Relaxed structures: Fm-3m CaF2(111) on Pmc21 ScAlN2(010) [wurtzite (10-10)]

5 cells of CaF2(111) on 4 of ScAlN2(010), with [1-21] along [100]; the film is strained by +2.9% and −0.1% in the plane and −1.3% along its normal. The learned potential PET-MAD placed the film on the substrate, for up to three pairs of terminations. DFT then relaxed up to 6 Å on each side of the interface, with the rest of the substrate held and the rest of the film rigid, and the same atoms of each slab alone.

The interface (32 Al, 30 Ca, 60 F, 64 N and 32 Sc atoms), relaxed in r2SCAN+rVV10:
218
Lattice="-6.6435 0 0 -3.3217 -9.8678 0 0 0 53.76" pbc="T T F"
N -6.65 -7.006 6.581
N -3.328 -7.006 6.581
Sc -6.649 -4.965 6.556
Sc -3.327 -4.965 6.556
N -6.65 -2.072 6.581
N -3.328 -2.072 6.581
Sc -6.649 -0.031 6.556
Sc -3.327 -0.031 6.556
Al -8.311 -7.435 7.418
Al -4.989 -7.435 7.418
Al -4.989 -2.501 7.418
Al -1.668 -2.501 7.418
N -8.311 -9.357 7.563
N -4.989 -9.357 7.563
N -4.989 -4.423 7.563
N -1.667 -4.423 7.563
N -8.31 -6.898 9.232
N -4.988 -6.898 9.232
N -4.988 -1.964 9.232
N -1.666 -1.964 9.232
Al -8.309 -5.023 9.352
Al -4.988 -5.023 9.352
Al -4.988 -0.09 9.352
Al -1.666 -0.09 9.352
N -6.648 -9.559 10.258
N -3.326 -9.559 10.258
Sc -6.647 -7.395 10.305
Sc -3.325 -7.395 10.305
N -6.648 -4.625 10.258
N -3.326 -4.625 10.258
Sc -6.647 -2.461 10.305
Sc -3.325 -2.461 10.305
Sc -6.644 -9.865 12.374
Sc -3.322 -9.865 12.374
N -6.644 -7.093 12.422
N -3.322 -7.093 12.422
Sc -6.644 -4.931 12.374
Sc -3.322 -4.931 12.374
N -6.644 -2.159 12.422
N -3.322 -2.159 12.422
Al -8.304 -7.493 13.349
Al -4.983 -7.493 13.349
Al -4.983 -2.559 13.349
Al -1.661 -2.559 13.349
N -8.304 -9.371 13.468
N -4.983 -9.371 13.468
N -4.983 -4.437 13.468
N -1.661 -4.437 13.468
N -8.304 -6.904 15.12
N -4.983 -6.904 15.12
N -4.983 -1.97 15.12
N -1.661 -1.97 15.12
Al -8.304 -5.026 15.239
Al -4.983 -5.026 15.239
Al -4.983 -0.092 15.239
Al -1.661 -0.092 15.239
N -6.644 -9.56 16.166
N -3.322 -9.56 16.166
Sc -6.644 -7.398 16.214
Sc -3.322 -7.398 16.214
N -6.644 -4.626 16.166
N -3.322 -4.626 16.166
Sc -6.644 -2.464 16.214
Sc -3.322 -2.464 16.214
Sc -6.644 -9.865 18.29
Sc -3.322 -9.865 18.29
N -6.644 -7.093 18.337
N -3.322 -7.093 18.337
Sc -6.644 -4.931 18.29
Sc -3.322 -4.931 18.29
N -6.644 -2.159 18.337
N -3.322 -2.159 18.337
Al -8.304 -7.493 19.265
Al -4.983 -7.493 19.265
Al -4.983 -2.559 19.265
Al -1.661 -2.559 19.265
N -8.304 -9.371 19.383
N -4.983 -9.371 19.383
N -4.983 -4.437 19.383
N -1.661 -4.437 19.383
N -8.304 -6.904 21.036
N -4.983 -6.904 21.036
N -4.983 -1.97 21.036
N -1.661 -1.97 21.036
Al -8.304 -5.026 21.155
Al -4.983 -5.026 21.155
Al -4.983 -0.092 21.155
Al -1.661 -0.092 21.155
N -6.644 -9.56 22.082
N -3.322 -9.56 22.082
Sc -6.644 -7.398 22.13
Sc -3.322 -7.398 22.13
N -6.644 -4.626 22.082
N -3.322 -4.626 22.082
Sc -6.644 -2.464 22.13
Sc -3.322 -2.464 22.13
Sc -6.643 -9.861 24.207
Sc -3.335 -9.858 24.209
N -6.642 -7.086 24.233
N -3.346 -7.085 24.23
Sc -6.65 -4.927 24.21
Sc -3.331 -4.921 24.215
N -3.329 -2.157 24.236
N -6.652 -2.15 24.233
Al -8.322 -7.491 25.1
Al -4.996 -2.563 25.133
Al -4.989 -7.479 25.176
Al -1.664 -2.549 25.152
N -8.308 -9.365 25.286
N -4.991 -9.359 25.32
N -4.993 -4.443 25.323
N -1.665 -4.42 25.3
N -8.326 -6.869 26.828
N -4.991 -1.954 26.883
N -1.669 -1.959 26.923
N -5.009 -6.894 26.968
Al -8.287 -4.974 27.109
Al -5.022 -4.999 27.146
Al -4.987 -0.068 27.091
Al -1.666 -0.061 27.125
Sc -6.754 -7.468 27.885
Sc -3.375 -2.513 27.929
N -3.299 -9.495 28.029
Sc -3.297 -7.361 27.99
Sc -6.653 -2.398 27.982
N -6.655 -9.572 28.056
N -3.309 -4.644 28.061
N -6.663 -4.506 28.072
F -8.151 -7.102 29.471
F -4.657 -2.542 29.66
F -1.071 -1.768 29.791
F -4.211 -7.231 30.019
Ca -3.365 -9.502 30.479
Ca -3.263 -5.081 30.478
Ca -6.773 -3.521 30.914
Ca -3.505 -0.994 30.886
Ca -6.494 -7.197 31.019
F -7.963 -8.922 31.307
F -5.325 -5.171 31.443
F -5.38 -9.228 31.484
F -7.903 -5.472 31.464
F -2.496 -3.123 31.459
F -5.751 -1.434 31.614
F -3.333 -9.08 33.127
F -3.345 -5.302 33.132
F -3.356 -1.219 33.139
F -6.587 -7.208 33.206
F -6.713 -3.328 33.157
Ca -2.277 -3.306 33.837
Ca -5.506 -9.185 33.905
Ca -8.859 -7.189 33.911
Ca -5.524 -5.212 33.902
Ca -5.578 -1.214 33.877
F -4.461 -3.237 34.62
F -1.132 -1.284 34.624
F -7.763 -9.151 34.664
F -4.432 -7.193 34.681
F -7.772 -5.245 34.668
F -5.524 -9.168 36.209
F -8.846 -7.194 36.209
F -5.524 -5.221 36.209
F -2.202 -3.247 36.209
F -5.524 -1.273 36.209
Ca -7.745 -9.168 36.969
Ca -4.424 -7.194 36.969
Ca -7.745 -5.221 36.969
Ca -4.424 -3.247 36.969
Ca -1.102 -1.274 36.969
F -3.323 -9.168 37.729
F -6.645 -7.195 37.729
F -3.323 -5.221 37.729
F -6.645 -3.248 37.729
F -3.324 -1.274 37.729
F -7.739 -9.168 39.301
F -4.417 -7.194 39.301
F -7.739 -5.221 39.301
F -4.417 -3.247 39.301
F -1.095 -1.273 39.301
Ca -3.316 -9.168 40.061
Ca -6.638 -7.194 40.061
Ca -3.316 -5.221 40.061
Ca -6.638 -3.247 40.061
Ca -3.316 -1.274 40.061
F -5.538 -9.168 40.821
F -8.86 -7.195 40.821
F -5.538 -5.221 40.821
F -2.216 -3.248 40.821
F -5.538 -1.274 40.821
F -3.29 -9.168 42.395
F -6.612 -7.195 42.395
F -3.29 -5.221 42.395
F -6.612 -3.248 42.395
F -3.29 -1.274 42.395
Ca -5.51 -9.168 43.157
Ca -8.832 -7.194 43.157
Ca -5.51 -5.221 43.157
Ca -2.188 -3.247 43.157
Ca -5.51 -1.274 43.157
F -7.724 -9.168 43.921
F -4.403 -7.194 43.921
F -7.725 -5.22 43.921
F -4.403 -3.247 43.921
F -1.081 -1.273 43.921
F -5.474 -9.167 45.465
F -8.796 -7.194 45.465
F -5.474 -5.22 45.465
F -2.152 -3.247 45.465
F -5.474 -1.273 45.465
Ca -7.696 -9.169 46.236
Ca -4.374 -7.195 46.236
Ca -7.696 -5.222 46.236
Ca -4.374 -3.248 46.236
Ca -1.052 -1.275 46.236
F -3.259 -9.165 47.019
F -6.58 -7.191 47.019
F -3.259 -5.218 47.019
F -6.58 -3.244 47.019
F -3.259 -1.271 47.019

The strained slab of Fm-3m CaF2(111) alone (30 Ca and 60 F atoms), relaxed in r2SCAN+rVV10:
90
Lattice="-6.6435 0 0 -3.3217 -9.8678 0 0 0 30.24" pbc="T T F"
F -7.804 -9.618 6.64
F -4.485 -7.643 6.638
F -7.806 -5.67 6.64
F -4.484 -3.697 6.639
F -1.161 -1.723 6.639
Ca -3.37 -9.617 7.408
Ca -6.691 -7.644 7.408
Ca -3.371 -5.67 7.408
Ca -6.692 -3.696 7.408
Ca -3.37 -1.723 7.408
F -5.59 -9.617 8.175
F -8.913 -7.646 8.173
F -5.59 -5.67 8.174
F -2.269 -3.696 8.174
F -5.59 -1.723 8.175
F -3.345 -9.617 9.719
F -6.668 -7.643 9.717
F -3.345 -5.671 9.717
F -6.667 -3.696 9.717
F -3.345 -1.723 9.718
Ca -5.563 -9.617 10.487
Ca -8.885 -7.643 10.486
Ca -5.563 -5.669 10.486
Ca -2.241 -3.696 10.487
Ca -5.563 -1.722 10.486
F -7.781 -9.617 11.245
F -4.461 -7.643 11.245
F -7.782 -5.669 11.245
F -4.46 -3.697 11.245
F -1.138 -1.723 11.245
F -5.535 -9.616 12.816
F -8.857 -7.643 12.816
F -5.535 -5.669 12.816
F -2.213 -3.696 12.816
F -5.535 -1.722 12.816
Ca -7.756 -9.617 13.575
Ca -4.435 -7.643 13.575
Ca -7.756 -5.67 13.575
Ca -4.435 -3.696 13.575
Ca -1.113 -1.722 13.575
F -3.334 -9.617 14.335
F -6.656 -7.643 14.335
F -3.334 -5.67 14.335
F -6.656 -3.696 14.335
F -3.334 -1.723 14.335
F -7.75 -9.616 15.908
F -4.428 -7.643 15.908
F -7.75 -5.669 15.908
F -4.428 -3.696 15.908
F -1.106 -1.722 15.908
Ca -3.327 -9.617 16.668
Ca -6.649 -7.643 16.668
Ca -3.327 -5.67 16.668
Ca -6.649 -3.696 16.668
Ca -3.327 -1.722 16.668
F -5.549 -9.617 17.428
F -8.871 -7.643 17.428
F -5.549 -5.67 17.428
F -2.227 -3.696 17.428
F -5.549 -1.723 17.428
F -3.301 -9.617 19.002
F -6.623 -7.644 19.002
F -3.301 -5.67 19.002
F -6.623 -3.696 19.002
F -3.301 -1.723 19.002
Ca -5.521 -9.617 19.764
Ca -8.843 -7.643 19.764
Ca -5.521 -5.669 19.764
Ca -2.199 -3.696 19.764
Ca -5.521 -1.722 19.764
F -7.736 -9.616 20.528
F -4.414 -7.643 20.528
F -7.736 -5.669 20.528
F -4.414 -3.696 20.528
F -1.092 -1.722 20.528
F -5.485 -9.616 22.071
F -8.807 -7.643 22.071
F -5.485 -5.669 22.071
F -2.163 -3.695 22.071
F -5.485 -1.722 22.071
Ca -7.707 -9.617 22.842
Ca -4.385 -7.644 22.842
Ca -7.707 -5.67 22.842
Ca -4.385 -3.697 22.842
Ca -1.063 -1.723 22.842
F -3.27 -9.614 23.626
F -6.591 -7.64 23.626
F -3.27 -5.667 23.626
F -6.591 -3.693 23.626
F -3.27 -1.719 23.626
